Relaxed structures from a DFT study of cyclo[CH(O)CHCHCHCHCH] adsorbed on Ru(0001)

They can include metastable forms and reference structures, such as a clean host or a free molecule. Learned potentials proposed many of the starting structures, and made any amorphous part.

A slab (C6H6ORu64), relaxed in rev-vdW-DF2 with the first 32 atoms held:
77
Lattice="10.8425 0 0 -5.4212 9.3898 0 0 0 22.5" pbc="T T F"
Ru 0 1.565 6
Ru 2.711 1.565 6
Ru 5.421 1.565 6
Ru 8.132 1.565 6
Ru -1.355 3.912 6
Ru 1.355 3.912 6
Ru 4.066 3.912 6
Ru 6.777 3.912 6
Ru -2.711 6.26 6
Ru 0 6.26 6
Ru 2.711 6.26 6
Ru 5.421 6.26 6
Ru -4.066 8.607 6
Ru -1.355 8.607 6
Ru 1.355 8.607 6
Ru 4.066 8.607 6
Ru 1.355 0.783 8.138
Ru 4.066 0.783 8.138
Ru 6.777 0.783 8.138
Ru 9.487 0.783 8.138
Ru 0 3.13 8.138
Ru 2.711 3.13 8.138
Ru 5.421 3.13 8.138
Ru 8.132 3.13 8.138
Ru -1.355 5.477 8.138
Ru 1.355 5.477 8.138
Ru 4.066 5.477 8.138
Ru 6.777 5.477 8.138
Ru -2.711 7.825 8.138
Ru 0 7.825 8.138
Ru 2.711 7.825 8.138
Ru 5.421 7.825 8.138
Ru -1.362 3.916 10.249
Ru -4.061 8.59 10.248
Ru 0.004 1.562 10.251
Ru 2.714 1.566 10.276
Ru 5.428 1.559 10.277
Ru 8.141 1.564 10.266
Ru 1.367 3.905 10.276
Ru 4.074 3.91 10.264
Ru 6.781 3.908 10.286
Ru -2.697 6.261 10.274
Ru 0.011 6.253 10.269
Ru 2.716 6.258 10.277
Ru 5.425 6.254 10.284
Ru -1.35 8.61 10.269
Ru 1.367 8.606 10.262
Ru 4.075 8.604 10.266
Ru 4.096 0.763 12.325
Ru 6.762 0.77 12.329
Ru 5.447 3.128 12.324
Ru 8.108 3.154 12.335
Ru -1.368 5.51 12.32
Ru 1.36 5.509 12.325
Ru 4.082 5.495 12.326
Ru 6.791 5.483 12.33
Ru -2.687 7.795 12.319
Ru 0.011 7.831 12.333
Ru 2.694 7.814 12.328
Ru 5.432 7.783 12.334
Ru 1.377 0.758 12.372
Ru 9.488 0.778 12.358
Ru 2.708 3.123 12.37
Ru -0.008 3.157 12.373
O 2.645 3.091 14.342
C 0.226 0.279 14.459
C 1.481 0.969 14.519
C 9.799 0.976 14.49
C -1.001 2.425 14.454
C 0.229 3.155 14.523
H 8.904 2.959 14.679
H 5.633 8.591 14.689
H 2.333 0.391 14.895
C 1.518 2.442 14.908
H 0.164 4.184 14.897
H 8.945 0.489 14.968
H 1.653 2.517 16.013

A slab (C6H6ORu64), relaxed in rev-vdW-DF2 with the first 32 atoms held:
77
Lattice="10.8425 0 0 -5.4212 9.3898 0 0 0 22.5" pbc="T T F"
Ru 0 1.565 6
Ru 2.711 1.565 6
Ru 5.421 1.565 6
Ru 8.132 1.565 6
Ru -1.355 3.912 6
Ru 1.355 3.912 6
Ru 4.066 3.912 6
Ru 6.777 3.912 6
Ru -2.711 6.26 6
Ru 0 6.26 6
Ru 2.711 6.26 6
Ru 5.421 6.26 6
Ru -4.066 8.607 6
Ru -1.355 8.607 6
Ru 1.355 8.607 6
Ru 4.066 8.607 6
Ru 1.355 0.783 8.138
Ru 4.066 0.783 8.138
Ru 6.777 0.783 8.138
Ru 9.487 0.783 8.138
Ru 0 3.13 8.138
Ru 2.711 3.13 8.138
Ru 5.421 3.13 8.138
Ru 8.132 3.13 8.138
Ru -1.355 5.477 8.138
Ru 1.355 5.477 8.138
Ru 4.066 5.477 8.138
Ru 6.777 5.477 8.138
Ru -2.711 7.825 8.138
Ru 0 7.825 8.138
Ru 2.711 7.825 8.138
Ru 5.421 7.825 8.138
Ru 0.006 1.555 10.27
Ru 2.709 1.57 10.255
Ru 5.429 1.563 10.257
Ru 8.12 1.556 10.264
Ru -1.35 3.909 10.271
Ru 1.361 3.909 10.274
Ru 4.074 3.906 10.273
Ru 6.78 3.905 10.258
Ru -2.705 6.253 10.272
Ru 0.005 6.258 10.29
Ru 2.725 6.254 10.274
Ru 5.434 6.251 10.269
Ru -4.055 8.606 10.262
Ru -1.361 8.608 10.264
Ru 1.359 8.604 10.256
Ru 4.066 8.611 10.269
Ru 1.387 0.781 12.322
Ru 4.047 0.755 12.338
Ru 9.506 0.765 12.314
Ru 0.037 3.128 12.319
Ru 2.687 3.142 12.322
Ru -1.329 5.489 12.322
Ru 1.367 5.461 12.329
Ru 4.052 5.496 12.321
Ru 6.777 5.504 12.324
Ru -2.741 7.802 12.324
Ru -0.001 7.813 12.331
Ru 2.747 7.791 12.322
Ru 5.422 7.831 12.324
Ru 6.815 0.731 12.437
Ru 5.393 3.175 12.45
Ru 8.18 3.157 12.421
O 5.282 0.255 13.931
C 7.374 1.152 14.507
C 8.203 2.353 14.539
C 7.611 3.647 14.53
C 6.153 3.77 14.509
C 5.309 2.615 14.569
C 5.897 1.255 14.841
H 5.734 4.731 14.825
H 7.848 0.262 14.938
H 9.235 2.256 14.887
H 8.185 4.495 14.911
H 4.299 2.76 14.964
H 5.648 0.916 15.867

A slab (C6H6ORu64), relaxed in rev-vdW-DF2 with the first 32 atoms held:
77
Lattice="10.8425 0 0 -5.4212 9.3898 0 0 0 22.5" pbc="T T F"
Ru 0 1.565 6
Ru 2.711 1.565 6
Ru 5.421 1.565 6
Ru 8.132 1.565 6
Ru -1.355 3.912 6
Ru 1.355 3.912 6
Ru 4.066 3.912 6
Ru 6.777 3.912 6
Ru -2.711 6.26 6
Ru 0 6.26 6
Ru 2.711 6.26 6
Ru 5.421 6.26 6
Ru -4.066 8.607 6
Ru -1.355 8.607 6
Ru 1.355 8.607 6
Ru 4.066 8.607 6
Ru 1.355 0.783 8.138
Ru 4.066 0.783 8.138
Ru 6.777 0.783 8.138
Ru 9.487 0.783 8.138
Ru 0 3.13 8.138
Ru 2.711 3.13 8.138
Ru 5.421 3.13 8.138
Ru 8.132 3.13 8.138
Ru -1.355 5.477 8.138
Ru 1.355 5.477 8.138
Ru 4.066 5.477 8.138
Ru 6.777 5.477 8.138
Ru -2.711 7.825 8.138
Ru 0 7.825 8.138
Ru 2.711 7.825 8.138
Ru 5.421 7.825 8.138
Ru 8.141 1.571 10.237
Ru 4.082 8.602 10.236
Ru 0.005 1.562 10.258
Ru 2.715 1.561 10.281
Ru 5.426 1.558 10.27
Ru -1.351 3.912 10.274
Ru 1.361 3.905 10.28
Ru 4.075 3.911 10.274
Ru 6.784 3.905 10.269
Ru -2.704 6.256 10.262
Ru 0.002 6.261 10.266
Ru 2.713 6.256 10.269
Ru 5.424 6.259 10.269
Ru -4.058 8.598 10.275
Ru -1.346 8.599 10.265
Ru 1.355 8.601 10.285
Ru 1.371 0.783 12.321
Ru 4.033 0.792 12.324
Ru 9.488 0.781 12.347
Ru 0.014 3.137 12.322
Ru 2.714 3.126 12.331
Ru 5.403 3.156 12.322
Ru 8.132 3.163 12.332
Ru -1.368 5.449 12.326
Ru 1.347 5.437 12.324
Ru 4.084 5.442 12.322
Ru 6.766 5.472 12.332
Ru -2.737 7.823 12.325
Ru 5.451 7.803 12.332
Ru 6.751 0.807 12.39
Ru -0.006 7.814 12.371
Ru 2.724 7.785 12.383
O 0.049 7.817 14.342
C 3.675 8.525 14.449
C 6.599 0.556 14.542
C 9.123 0.588 14.468
C 7.836 1.265 14.458
C 2.458 7.781 14.537
H 7.838 2.342 14.688
H 4.622 8.005 14.67
H 5.733 1.118 14.91
H 2.537 6.752 14.906
C 1.161 8.474 14.924
H 9.963 1.083 14.965
H 1.02 8.389 16.026
